Relaxed point defects in AgInW2O8 (P2/c)

Each is one defect in a periodic cell, named by the atoms that it adds and removes. Nearby atoms may have rearranged, and its site needn't be the most stable one. Unless it was free, the lattice is the bulk crystal's, which may come from another functional.

One O vacancy (Ag8In8O63W16, charge +2), loosely relaxed in r2SCAN:
95
Lattice="0.1492 5.8404 -10.0766 -0.1492 5.8404 10.0766 10.2703 5.8404 -0.0025" pbc="T T T"
W 7.726 9.782 -8.852
O 8.887 10.884 -8.156
O 3.919 8.104 -7.827
O 6.554 9.343 -7.322
In 5.37 10.747 -6.351
Ag 10.354 10.589 -6.336
W 3.067 8.101 -6.132
O 8.913 12.457 -5.688
O 3.944 6.594 -5.6
O 8.548 9.312 -5.37
O 3.957 9.438 -5.3
O 6.494 8.148 -4.794
O 1.821 8.205 -4.768
O 1.589 5.069 -4.516
O 6.366 10.979 -4.493
W 2.706 3.955 -3.764
W 7.645 9.784 -3.804
Ag 10.325 12.731 -3.786
In 5.209 6.881 -3.73
W 2.651 9.805 -3.614
O 8.793 10.901 -3.134
O 3.976 5.13 -3.035
O 3.946 10.959 -3.016
O 8.541 8.193 -2.858
O 3.755 8.152 -2.796
O 8.576 14.055 -2.849
O 6.491 9.337 -2.281
O 1.764 3.463 -2.224
O 1.707 9.369 -2.129
O 6.333 6.545 -1.956
O 6.351 12.393 -1.999
O 1.51 6.639 -1.906
In 5.171 4.726 -1.26
W 7.632 7.726 -1.289
In 5.174 10.588 -1.253
Ag 10.287 10.603 -1.287
W 7.633 13.566 -1.304
W 2.675 7.71 -1.19
Ag 10.239 16.483 -1.199
O 8.764 6.602 -0.604
O 8.774 12.456 -0.612
O 3.93 6.542 -0.499
O 3.954 12.394 -0.536
O 3.739 3.539 -0.264
O 8.548 9.316 -0.348
O 3.762 9.372 -0.259
O 8.511 15.163 -0.326
O 6.496 8.188 0.239
O 6.466 14.019 0.224
O 1.738 2.307 0.306
O 1.731 8.208 0.342
O 6.338 10.963 0.515
O 1.452 5.027 0.633
O 6.278 5.12 0.552
O 1.487 10.956 0.706
W 2.626 3.914 1.239
In 5.136 6.972 1.24
W 7.636 9.807 1.211
In 5.169 12.723 1.228
Ag -0.012 1.044 1.297
W 2.644 9.797 1.304
Ag 10.239 12.79 1.273
O 8.768 10.932 1.895
O 3.851 5.047 2.04
O 3.922 10.959 2.011
O 8.564 8.229 2.181
O 8.443 14.029 2.194
O 3.759 8.169 2.271
O 6.503 9.356 2.746
O 1.645 3.227 2.804
O 1.711 9.315 2.86
O 6.334 6.607 2.991
O 1.488 6.585 3.125
O 6.237 12.376 3.06
W 7.623 7.764 3.737
Ag -0.037 4.774 3.752
W 2.615 7.716 3.812
In 5.111 10.536 3.763
W 7.516 13.556 3.755
O 8.667 12.45 4.438
O 3.913 6.557 4.512
O 8.488 9.332 4.71
O 3.726 9.354 4.801
O 6.447 8.163 5.256
O 1.677 8.188 5.357
O 1.416 5.034 5.631
O 6.225 10.956 5.558
In 5.066 6.973 6.297
W 7.525 9.798 6.264
Ag 10.161 12.762 6.27
O 8.65 10.928 6.948
O 3.671 8.162 7.306
O 6.366 9.347 7.782
O 1.385 6.567 8.129
W 2.516 7.69 8.815

One O vacancy (Ag8In8O63W16, charge +1, atomic moments summing to 0.9 μB), loosely relaxed in r2SCAN:
95
Lattice="0.1492 5.8404 -10.0766 -0.1492 5.8404 10.0766 10.2703 5.8404 -0.0025" pbc="T T T"
W 7.73 9.782 -8.849
O 8.888 10.893 -8.16
O 3.93 8.121 -7.937
O 6.574 9.35 -7.312
Ag 0.095 4.787 -6.339
In 5.303 10.67 -6.312
W 3.053 8.028 -6.184
O 8.895 12.453 -5.676
O 4.006 6.567 -5.616
O 8.576 9.307 -5.365
O 3.877 9.437 -5.257
O 6.512 8.152 -4.797
O 1.878 8.286 -4.653
O 1.589 5.077 -4.518
O 6.391 10.971 -4.503
W 2.709 3.962 -3.772
Ag 0.103 6.949 -3.814
W 7.669 9.791 -3.806
In 5.18 6.92 -3.744
W 2.596 9.83 -3.635
O 8.818 10.909 -3.139
O 3.975 5.141 -3.043
O 3.97 10.963 -3.043
O 8.555 8.195 -2.85
O 8.577 14.053 -2.849
O 3.801 8.187 -2.721
O 6.52 9.347 -2.276
O 1.759 3.464 -2.241
O 1.716 9.364 -2.096
O 6.335 6.553 -1.978
O 6.359 12.393 -1.999
O 1.53 6.633 -1.905
In 5.168 4.744 -1.271
Ag 0.027 4.765 -1.272
W 7.628 7.724 -1.29
In 5.149 10.571 -1.281
W 7.637 13.564 -1.304
W 2.684 7.719 -1.189
Ag 10.244 16.483 -1.198
O 8.762 6.598 -0.608
O 3.954 12.391 -0.559
O 8.778 12.453 -0.609
O 3.937 6.54 -0.488
O 3.74 3.543 -0.298
O 8.544 9.306 -0.335
O 8.519 15.162 -0.323
O 3.77 9.374 -0.231
O 6.489 8.164 0.244
O 6.48 14.012 0.227
O 1.727 2.312 0.271
O 1.735 8.213 0.355
O 6.286 5.115 0.542
O 6.323 10.944 0.501
O 1.464 5.007 0.635
O 1.484 10.965 0.716
W 2.657 3.896 1.238
W 7.613 9.79 1.215
In 5.161 12.718 1.214
Ag 0 1.062 1.319
In 5.124 6.947 1.262
W 2.638 9.797 1.311
Ag 10.248 12.764 1.266
O 8.748 10.912 1.901
O 3.866 5.064 2.03
O 3.919 10.958 2.014
O 8.532 8.207 2.188
O 8.462 14.034 2.194
O 3.752 8.169 2.279
O 1.654 3.23 2.777
O 6.477 9.344 2.753
O 1.701 9.316 2.867
O 6.306 6.573 3.022
O 6.263 12.376 3.04
O 1.477 6.587 3.125
Ag -0.03 4.747 3.748
W 7.588 7.741 3.747
W 7.527 13.556 3.75
W 2.607 7.714 3.813
In 5.104 10.557 3.77
O 8.677 12.445 4.429
O 3.899 6.555 4.51
O 8.468 9.324 4.709
O 3.722 9.355 4.794
O 6.429 8.152 5.271
O 1.669 8.199 5.353
O 6.226 10.959 5.564
O 1.368 5.108 5.663
In 5.048 6.939 6.302
W 7.519 9.797 6.263
Ag 10.147 12.785 6.278
O 8.647 10.924 6.947
O 3.671 8.171 7.289
O 6.37 9.352 7.791
O 1.385 6.564 8.12
W 2.516 7.692 8.8

One Ag vacancy (Ag7In8O64W16, charge -1), loosely relaxed in r2SCAN:
95
Lattice="0.1492 5.8404 -10.0766 -0.1492 5.8404 10.0766 10.2703 5.8404 -0.0025" pbc="T T T"
W 7.739 9.803 -8.85
O 8.861 10.907 -8.149
O 3.904 8.153 -7.814
O 6.592 9.354 -7.315
O 1.648 6.563 -6.922
Ag 0.094 4.837 -6.373
W 2.748 7.717 -6.281
In 5.225 10.587 -6.304
O 4.051 6.567 -5.561
O 8.834 12.455 -5.631
O 8.608 9.325 -5.367
O 3.872 9.363 -5.274
O 6.563 8.169 -4.798
O 1.818 8.202 -4.721
O 6.39 10.969 -4.521
O 1.562 5.059 -4.432
W 2.716 3.95 -3.752
Ag 0.055 6.922 -3.789
In 5.191 6.951 -3.781
W 2.716 9.794 -3.752
W 7.666 9.796 -3.814
O 3.988 5.129 -3.056
O 8.809 10.912 -3.123
O 3.988 10.968 -3.043
O 3.818 8.168 -2.767
O 8.564 8.207 -2.843
O 8.566 14.042 -2.843
O 6.508 9.363 -2.292
O 1.779 3.475 -2.2
O 1.772 9.32 -2.2
O 6.333 6.568 -2.003
O 6.357 12.397 -2.001
O 1.529 6.61 -1.919
Ag 0.018 4.743 -1.257
In 5.156 4.757 -1.274
W 7.634 7.719 -1.283
In 5.155 10.587 -1.261
W 7.63 13.567 -1.289
W 2.67 7.73 -1.232
Ag 0.018 10.675 -1.189
O 8.735 6.568 -0.641
O 8.774 12.444 -0.611
O 3.95 6.56 -0.533
O 3.963 12.392 -0.532
O 3.808 3.527 -0.256
O 8.516 9.316 -0.331
O 3.789 9.351 -0.25
O 8.531 15.152 -0.321
O 6.477 8.156 0.248
O 6.482 13.989 0.239
O 1.769 2.369 0.31
O 1.739 8.196 0.32
O 6.312 5.126 0.514
O 6.31 10.951 0.526
O 1.502 5.066 0.604
O 1.518 10.901 0.584
W 7.595 9.776 1.235
W 2.638 3.932 1.277
In 5.113 6.922 1.255
W 2.643 9.799 1.286
In 5.119 12.762 1.254
Ag 10.25 12.758 1.256
O 8.73 10.91 1.908
O 3.92 5.11 1.986
O 3.918 10.966 1.998
O 8.462 8.214 2.201
O 8.493 14.041 2.191
O 3.749 8.146 2.271
O 1.714 3.469 2.841
O 1.699 9.307 2.833
O 6.423 9.371 2.767
O 6.268 6.554 3.042
O 6.283 12.401 3.043
O 1.459 6.601 3.123
W 7.554 7.728 3.732
W 7.56 13.573 3.743
Ag -0.055 4.74 3.768
W 2.601 7.723 3.8
In 5.075 10.599 3.786
O 8.702 12.454 4.429
O 3.878 6.556 4.513
O 8.452 9.32 4.71
O 3.707 9.359 4.784
O 6.403 8.173 5.282
O 1.667 8.198 5.356
O 1.422 5.068 5.633
O 6.242 10.969 5.569
In 5.042 6.939 6.295
W 7.517 9.792 6.264
Ag 10.173 12.76 6.3
O 8.67 10.902 6.944
O 3.679 8.172 7.306
O 6.376 9.36 7.805
O 1.396 6.61 8.141
W 2.525 7.724 8.855

One W vacancy (Ag8In8O64W15, charge -6), loosely relaxed in r2SCAN:
95
Lattice="0.1492 5.8404 -10.0766 -0.1492 5.8404 10.0766 10.2703 5.8404 -0.0025" pbc="T T T"
W 7.764 9.843 -8.869
O 8.927 11.022 -8.316
O 4.186 8.786 -7.906
O 1.945 5.554 -7.544
O 6.771 9.471 -7.243
In 5.04 10.455 -6.513
Ag 0.098 4.892 -6.317
O 4.368 6.449 -5.861
O 8.721 12.315 -5.702
O 8.722 9.366 -5.301
O 4.022 9.373 -5.079
O 6.7 8.138 -4.793
O 6.377 10.897 -4.624
O 1.62 8.294 -4.484
O 1.521 5.062 -4.45
In 4.97 7.095 -4.064
W 2.638 9.608 -3.867
W 7.641 9.826 -3.824
Ag 10.302 12.76 -3.779
W 2.675 3.962 -3.745
O 3.953 5.162 -3.123
O 8.765 10.984 -3.142
O 3.98 10.993 -2.903
O 8.607 8.246 -2.831
O 8.487 13.955 -2.77
O 3.835 8.19 -2.726
O 6.56 9.418 -2.251
O 1.748 3.515 -2.206
O 6.319 6.636 -2.15
O 1.87 9.379 -2.05
O 6.292 12.401 -1.981
O 1.506 6.69 -1.849
W 7.594 7.709 -1.35
In 5.094 4.892 -1.316
Ag 10.283 10.641 -1.292
Ag 10.271 16.466 -1.345
In 5.013 10.554 -1.169
W 7.526 13.514 -1.195
W 2.614 7.863 -1.143
O 8.725 6.553 -0.712
O 3.973 6.6 -0.577
O 8.698 12.39 -0.561
O 3.707 3.638 -0.403
O 4.03 12.512 -0.393
O 8.611 9.237 -0.305
O 8.526 15.119 -0.328
O 3.89 9.21 -0.071
O 1.665 10.777 0.143
O 6.537 8.097 0.247
O 1.809 2.389 0.391
O 1.733 8.229 0.443
O 6.446 10.867 0.45
O 6.486 13.937 0.373
O 6.32 5.069 0.47
O 1.497 5.164 0.47
In 4.889 7.212 1.221
W 7.652 9.752 1.213
W 2.562 4.037 1.346
Ag 0.01 6.892 1.27
Ag 0.174 1.138 1.467
W 2.477 10.05 1.519
In 4.911 12.904 1.633
O 4.177 10.917 1.835
O 3.786 5.43 1.934
O 8.803 10.856 1.917
O 8.505 8.134 2.236
O 8.661 14.163 2.219
O 3.66 8.369 2.429
O 1.514 3.633 2.695
O 6.479 9.341 2.777
O 6.183 6.603 2.923
O 1.434 9.033 2.889
O 6.564 12.478 2.938
O 1.385 6.446 3.231
W 7.462 7.655 3.733
W 2.447 7.682 3.845
In 5.018 10.479 3.78
W 7.728 13.612 3.753
Ag 10.175 10.453 3.929
O 3.846 6.527 4.446
O 8.865 12.481 4.447
O 8.433 9.167 4.767
O 3.635 9.292 4.829
O 6.345 8.038 5.311
O 1.614 8.148 5.451
O 6.279 10.818 5.552
O 1.494 5.141 5.708
In 4.9 6.744 6.28
W 7.475 9.685 6.31
Ag -0.075 6.841 6.449
O 8.651 10.815 6.939
O 3.702 8.194 7.308
O 6.336 9.374 7.879
O 1.43 6.75 8.237
W 2.653 7.806 8.903

One W vacancy (Ag8In8O64W15, charge -5, atomic moments summing to 0.9 μB), loosely relaxed in r2SCAN:
95
Lattice="0.1492 5.8404 -10.0766 -0.1492 5.8404 10.0766 10.2703 5.8404 -0.0025" pbc="T T T"
W 7.728 9.845 -8.864
O 8.835 11.044 -8.267
O 4.149 8.691 -7.914
O 1.435 5.477 -7.803
O 6.738 9.422 -7.244
In 5.03 10.363 -6.456
Ag 10.358 10.549 -6.331
O 4.353 6.43 -5.85
O 8.821 12.333 -5.706
O 8.733 9.376 -5.306
O 4.043 9.288 -5.012
O 6.716 8.139 -4.793
O 6.391 10.888 -4.611
O 1.565 5.061 -4.516
O 1.612 8.314 -4.447
In 4.948 7.138 -4.078
W 2.699 3.96 -3.774
Ag 0.055 6.898 -3.764
W 2.622 9.633 -3.837
W 7.659 9.826 -3.813
O 3.962 5.175 -3.143
O 8.781 10.981 -3.128
O 3.991 11.011 -2.916
O 8.593 8.249 -2.818
O 8.53 13.97 -2.751
O 3.825 8.185 -2.678
O 1.77 3.546 -2.237
O 6.547 9.425 -2.246
O 6.295 6.648 -2.143
O 1.87 9.413 -2.031
O 6.326 12.4 -1.965
O 1.485 6.729 -1.805
Ag 0.03 4.791 -1.252
In 5.092 4.882 -1.343
W 7.551 7.735 -1.347
Ag 0.026 10.662 -1.312
In 5.015 10.579 -1.18
W 7.556 13.531 -1.195
W 2.642 7.866 -1.138
O 8.698 6.596 -0.679
O 3.956 6.609 -0.54
O 8.714 12.41 -0.53
O 3.72 3.637 -0.409
O 4.041 12.516 -0.402
O 8.542 9.29 -0.303
O 8.525 15.16 -0.311
O 3.839 9.27 -0.073
O 1.79 10.925 0.1
O 6.484 8.12 0.247
O 1.801 2.4 0.363
O 6.494 13.957 0.363
O 6.27 5.095 0.488
O 1.534 5.156 0.492
O 1.692 8.309 0.451
O 6.337 10.903 0.532
Ag 0.053 1.075 1.108
W 7.596 9.769 1.232
Ag 0.008 6.861 1.268
In 4.98 7.04 1.27
W 2.559 3.99 1.374
W 2.463 9.955 1.42
In 4.959 12.861 1.579
O 3.965 10.933 1.949
O 8.749 10.869 1.93
O 3.815 5.352 1.991
O 8.48 8.155 2.213
O 8.661 14.179 2.227
O 3.681 8.262 2.369
O 1.507 3.639 2.729
O 6.452 9.327 2.8
O 6.561 12.453 2.947
O 6.24 6.566 2.986
O 1.58 9.155 2.967
O 1.407 6.524 3.169
W 7.522 7.647 3.748
W 7.721 13.602 3.749
W 2.549 7.649 3.848
In 5.047 10.484 3.817
Ag 10.176 10.501 3.908
O 8.881 12.494 4.444
O 3.877 6.475 4.473
O 3.708 9.242 4.834
O 8.46 9.182 4.762
O 6.404 8.027 5.335
O 1.657 8.149 5.42
O 6.318 10.833 5.569
O 1.524 5.16 5.657
In 4.952 6.76 6.294
W 7.512 9.697 6.314
Ag -0.064 6.872 6.427
O 8.69 10.822 6.954
O 3.732 8.208 7.306
O 6.362 9.378 7.878
O 1.44 6.794 8.194
W 2.676 7.826 8.885

One In vacancy (Ag8In7O64W16, charge -3), loosely relaxed in r2SCAN:
95
Lattice="0.1492 5.8404 -10.0766 -0.1492 5.8404 10.0766 10.2703 5.8404 -0.0025" pbc="T T T"
W 7.768 9.762 -8.874
O 8.897 10.918 -8.203
O 3.857 8.234 -7.76
O 6.667 9.39 -7.265
O 1.636 6.621 -6.986
Ag 0.099 4.76 -6.332
W 2.816 7.735 -6.332
In 5.238 10.565 -6.318
O 8.836 12.42 -5.616
O 4.046 6.558 -5.544
O 3.875 9.366 -5.295
O 8.616 9.369 -5.306
O 6.576 8.173 -4.759
O 1.833 8.235 -4.737
O 1.59 5.101 -4.483
O 6.377 10.963 -4.516
W 2.725 3.975 -3.786
In 5.214 6.907 -3.789
Ag 0.058 6.975 -3.783
W 2.716 9.771 -3.763
W 7.663 9.818 -3.781
O 4.008 5.122 -3.05
O 8.797 10.943 -3.084
O 4.011 10.919 -3.047
O 3.829 8.134 -2.784
O 8.558 8.228 -2.819
O 8.553 14.078 -2.829
O 1.771 3.526 -2.261
O 1.777 9.289 -2.209
O 6.513 9.388 -2.223
O 6.346 6.561 -1.992
O 6.342 12.399 -2.022
O 1.547 6.578 -1.949
W 2.685 7.701 -1.253
W 7.624 7.731 -1.274
Ag 0.032 10.615 -1.315
In 5.146 4.725 -1.248
Ag 0.018 4.759 -1.234
In 5.15 10.678 -1.178
W 7.571 13.577 -1.234
O 3.86 12.352 -0.655
O 8.761 6.58 -0.636
O 8.749 12.463 -0.578
O 3.967 6.542 -0.538
O 3.72 3.546 -0.301
O 3.775 9.339 -0.275
O 8.578 9.254 -0.289
O 8.611 15.192 -0.336
O 6.529 14.078 0.193
O 1.733 2.367 0.346
O 1.73 8.144 0.282
O 6.501 8.113 0.278
O 6.314 5.109 0.525
O 6.405 10.867 0.499
O 1.489 5.076 0.637
O 1.465 10.881 0.57
Ag -0.007 1.068 1.238
W 7.607 9.78 1.249
W 2.618 3.918 1.307
In 5.118 6.882 1.255
W 2.628 9.776 1.261
Ag 10.242 12.749 1.274
O 8.77 10.884 1.941
O 3.922 5.107 1.985
O 3.829 10.864 2.012
O 3.734 8.111 2.232
O 8.505 8.147 2.228
O 8.503 14.052 2.164
O 1.625 3.508 2.845
O 1.656 9.25 2.799
O 6.461 9.34 2.785
O 6.269 6.543 3.048
O 1.475 6.576 3.146
O 6.376 12.355 3.165
In 5.087 10.678 3.688
W 7.534 13.57 3.733
W 2.611 7.728 3.784
W 7.55 7.702 3.763
Ag 10.205 10.614 3.824
O 8.795 12.558 4.428
O 3.891 6.56 4.503
O 8.458 9.292 4.718
O 3.724 9.386 4.733
O 6.406 8.136 5.295
O 1.679 8.225 5.33
O 6.226 10.922 5.556
O 1.447 5.1 5.673
In 5.024 6.907 6.301
Ag -0.093 6.974 6.295
W 7.521 9.772 6.273
O 8.641 10.941 6.913
O 3.661 8.172 7.269
O 6.361 9.368 7.805
O 1.292 6.715 8.157
W 2.553 7.726 8.853

One interstitial O atom (Ag8In8O65W16, charge -2), loosely relaxed in r2SCAN:
97
Lattice="0.1492 5.8404 -10.0766 -0.1492 5.8404 10.0766 10.2703 5.8404 -0.0025" pbc="T T T"
W 7.723 9.782 -8.88
O 8.86 10.896 -8.185
O 3.87 8.172 -7.775
O 6.563 9.343 -7.333
O 1.615 6.567 -6.926
In 5.221 10.607 -6.316
Ag 0.155 4.711 -6.211
W 2.747 7.7 -6.241
O 8.862 12.408 -5.676
O 4.062 6.572 -5.584
O 8.536 9.324 -5.371
O 3.845 9.372 -5.292
O 6.522 8.118 -4.776
O 1.816 8.188 -4.7
O 6.358 10.941 -4.505
O 1.714 5.239 -4.205
W 2.689 3.849 -3.795
Ag 0.056 6.846 -3.79
In 5.169 6.843 -3.755
W 7.608 9.781 -3.803
W 2.722 9.784 -3.747
O 4.044 5.094 -3.082
O 8.768 10.885 -3.118
O 3.989 10.962 -3.039
O 8.553 8.176 -2.851
O 8.628 14.012 -2.859
O 3.825 8.14 -2.793
O 6.505 9.339 -2.251
O 1.787 3.426 -2.182
O 1.786 9.286 -2.201
O 6.337 12.429 -2.074
O 6.371 6.523 -1.992
O 1.52 6.576 -1.869
In 5.084 4.595 -1.319
Ag 0.03 4.737 -1.291
W 2.701 7.684 -1.251
W 7.63 7.685 -1.298
Ag 0.057 10.621 -1.291
In 5.171 10.632 -1.271
W 7.63 13.547 -1.338
O 8.788 6.577 -0.617
O 8.756 12.426 -0.626
O 3.97 6.511 -0.547
O 3.97 12.376 -0.482
O 3.852 9.314 -0.288
O 8.55 9.292 -0.332
O 8.548 15.125 -0.318
O 3.75 3.523 -0.105
O 6.478 13.984 0.207
O 6.512 8.122 0.257
O 1.773 8.192 0.279
O 1.721 2.352 0.378
O 6.282 5.071 0.474
O 1.554 10.9 0.534
O 6.346 10.945 0.513
O 1.414 5.069 0.656
W 2.711 9.79 1.237
W 7.624 9.773 1.219
Ag -0.014 1.002 1.286
In 5.081 6.926 1.256
Ag 0.011 6.981 1.3
In 5.111 12.804 1.271
W 2.577 3.971 1.359
O 8.754 10.913 1.894
O 3.871 5.13 1.991
O 3.966 10.98 1.965
O 3.736 8.175 2.25
O 8.532 8.209 2.203
O 8.472 14.038 2.198
O 1.708 9.289 2.686
O 6.48 9.346 2.759
O 1.654 3.449 2.898
O 6.369 6.528 2.954
O 6.283 12.398 3.026
O 1.464 6.637 3.262
W 7.564 7.698 3.743
In 5.131 10.612 3.74
Ag 10.209 10.644 3.793
W 7.546 13.581 3.762
W 2.578 7.816 3.906
O 4.067 6.583 4.264
O 8.696 12.468 4.44
O 8.512 9.279 4.707
O 3.722 9.483 4.703
O 1.191 8.873 4.932
O 6.435 8.123 5.284
O 6.314 10.941 5.53
O 1.403 5.05 5.681
O 2.716 7.607 5.864
In 4.827 7.03 6.244
Ag 0.058 7.087 6.221
W 7.588 9.79 6.251
O 8.748 10.907 6.907
O 3.958 8.428 7.699
O 6.506 9.398 7.813
O 1.465 6.641 8.176
W 2.562 7.775 8.919

One interstitial O atom (Ag8In8O65W16, charge -1, atomic moments summing to 0.9 μB), loosely relaxed in r2SCAN:
97
Lattice="0.1492 5.8404 -10.0766 -0.1492 5.8404 10.0766 10.2703 5.8404 -0.0025" pbc="T T T"
W 7.741 9.788 -8.861
O 8.89 10.886 -8.153
O 3.876 8.157 -7.789
O 6.573 9.342 -7.324
O 1.612 6.551 -6.916
W 2.749 7.692 -6.25
In 5.227 10.612 -6.304
Ag 0.145 4.632 -6.198
O 8.882 12.416 -5.673
O 4.062 6.559 -5.578
O 8.56 9.332 -5.38
O 3.859 9.359 -5.292
O 6.549 8.135 -4.775
O 1.829 8.18 -4.704
O 6.377 10.947 -4.508
O 1.7 5.242 -4.262
W 2.694 3.895 -3.776
In 5.184 6.868 -3.764
W 2.727 9.785 -3.755
W 7.63 9.791 -3.804
Ag 10.323 12.73 -3.774
O 4.023 5.087 -3.065
O 8.799 10.888 -3.131
O 3.991 10.981 -3.053
O 8.616 14.035 -2.852
O 3.831 8.144 -2.791
O 8.566 8.18 -2.849
O 6.521 9.35 -2.259
O 1.78 3.428 -2.201
O 1.795 9.295 -2.203
O 6.349 12.428 -2.059
O 6.369 6.536 -1.998
O 1.532 6.581 -1.877
In 5.115 4.629 -1.295
Ag 0.028 4.745 -1.273
W 7.641 7.692 -1.297
Ag 0.046 10.611 -1.287
In 5.18 10.638 -1.281
W 7.632 13.555 -1.325
W 2.702 7.694 -1.247
O 8.791 6.579 -0.615
O 8.762 12.434 -0.626
O 3.974 6.526 -0.539
O 3.98 12.378 -0.479
O 3.851 9.332 -0.288
O 8.551 9.295 -0.331
O 8.552 15.136 -0.307
O 3.756 3.525 -0.149
O 6.484 13.998 0.221
O 6.513 8.128 0.253
O 1.777 8.2 0.289
O 1.735 2.35 0.363
O 6.305 5.086 0.495
O 1.556 10.91 0.545
O 6.342 10.945 0.512
O 1.438 5.063 0.657
W 2.713 9.8 1.224
W 7.618 9.775 1.217
Ag -0.013 1.021 1.285
W 2.599 3.964 1.35
In 5.102 6.926 1.261
Ag 0.001 6.962 1.27
In 5.131 12.794 1.276
O 8.749 10.908 1.896
O 3.888 5.125 1.997
O 3.966 10.966 1.973
O 8.526 8.206 2.203
O 8.482 14.033 2.203
O 3.735 8.165 2.258
O 1.716 9.314 2.713
O 6.471 9.339 2.758
O 1.672 3.442 2.887
O 6.357 6.534 2.978
O 6.286 12.39 3.04
O 1.441 6.644 3.238
W 7.575 7.699 3.749
In 5.124 10.596 3.751
Ag 10.207 10.622 3.779
W 7.552 13.572 3.76
W 2.563 7.816 3.859
O 4.028 6.585 4.327
O 8.703 12.465 4.444
O 8.496 9.291 4.708
O 3.697 9.439 4.727
O 1.115 8.835 4.923
O 6.43 8.134 5.282
O 6.281 10.938 5.545
O 1.4 5.03 5.657
O 2.503 7.632 5.818
In 4.869 7.01 6.247
Ag 0.032 7.056 6.24
W 7.578 9.796 6.254
O 8.732 10.922 6.9
O 3.926 8.362 7.615
O 6.487 9.398 7.822
O 1.47 6.622 8.178
W 2.57 7.753 8.911

One interstitial Ag atom (Ag9In8O64W16, charge +1), loosely relaxed in r2SCAN:
97
Lattice="0.1492 5.8404 -10.0766 -0.1492 5.8404 10.0766 10.2703 5.8404 -0.0025" pbc="T T T"
W 7.74 9.814 -8.852
O 8.883 10.927 -8.161
O 3.897 8.176 -7.819
O 6.604 9.364 -7.319
O 1.604 6.61 -6.96
W 2.761 7.718 -6.3
Ag 10.347 10.548 -6.338
In 5.264 10.626 -6.33
O 4.033 6.557 -5.589
O 8.848 12.506 -5.623
O 8.6 9.312 -5.353
O 3.955 9.358 -5.279
O 6.566 8.145 -4.795
O 1.9 8.208 -4.715
O 1.633 5.006 -4.51
O 6.4 10.969 -4.521
W 2.761 3.916 -3.754
In 5.171 6.946 -3.791
Ag 0.058 9.111 -3.784
W 2.887 9.832 -3.759
W 7.62 9.754 -3.811
Ag 10.32 12.272 -3.78
O 3.983 5.128 -3.042
O 8.747 10.84 -3.046
O 4.09 10.998 -3.015
O 3.852 8.191 -2.765
O 8.545 8.165 -2.837
O 8.486 14.05 -2.848
O 6.482 9.324 -2.282
O 1.784 3.47 -2.211
O 1.858 9.383 -2.209
O 6.324 6.548 -1.994
O 6.354 12.395 -1.975
O 1.529 6.668 -1.941
W 7.609 7.711 -1.291
W 7.622 13.559 -1.263
Ag 0.04 4.704 -1.228
In 5.12 4.782 -1.236
W 2.683 7.759 -1.228
In 5.191 10.588 -1.21
Ag 10.269 16.495 -1.238
O 8.741 6.6 -0.58
O 8.781 12.453 -0.601
O 3.94 6.577 -0.525
O 3.954 12.407 -0.523
O 8.517 9.316 -0.333
O 8.514 15.18 -0.343
O 3.78 3.522 -0.244
O 3.785 9.37 -0.244
O 6.47 8.19 0.242
O 1.735 2.374 0.324
O 1.73 8.226 0.31
O 6.486 14.017 0.254
O 6.308 5.142 0.533
O 6.332 10.995 0.544
O 1.5 5.083 0.596
O 1.479 10.921 0.614
W 7.607 9.808 1.224
W 2.644 3.972 1.288
Ag -0.013 6.944 1.258
Ag 10.246 6.942 1.254
In 5.115 6.963 1.254
W 2.629 9.807 1.289
In 5.117 12.793 1.256
O 8.76 10.919 1.898
O 3.923 5.141 1.98
O 3.905 10.994 1.967
O 8.505 8.225 2.204
O 8.5 14.059 2.189
O 3.763 8.189 2.27
O 1.717 9.317 2.844
O 6.451 9.373 2.757
O 1.719 3.496 2.855
O 6.292 6.578 3.034
O 6.282 12.407 3.033
O 1.492 6.604 3.093
Ag -0.028 4.819 3.748
W 7.548 7.759 3.739
In 5.045 10.59 3.723
W 7.565 13.567 3.735
W 2.626 7.714 3.804
O 8.708 12.445 4.416
O 3.91 6.55 4.508
O 8.377 9.383 4.721
O 3.748 9.33 4.792
O 6.379 8.192 5.276
O 1.687 8.167 5.35
O 6.143 10.998 5.53
O 1.571 5.106 5.633
In 5.064 6.946 6.306
W 7.35 9.831 6.27
Ag 10.176 12.754 6.292
O 8.514 10.947 6.956
O 3.668 8.147 7.307
O 6.281 9.355 7.792
O 1.376 6.603 8.171
W 2.52 7.724 8.852
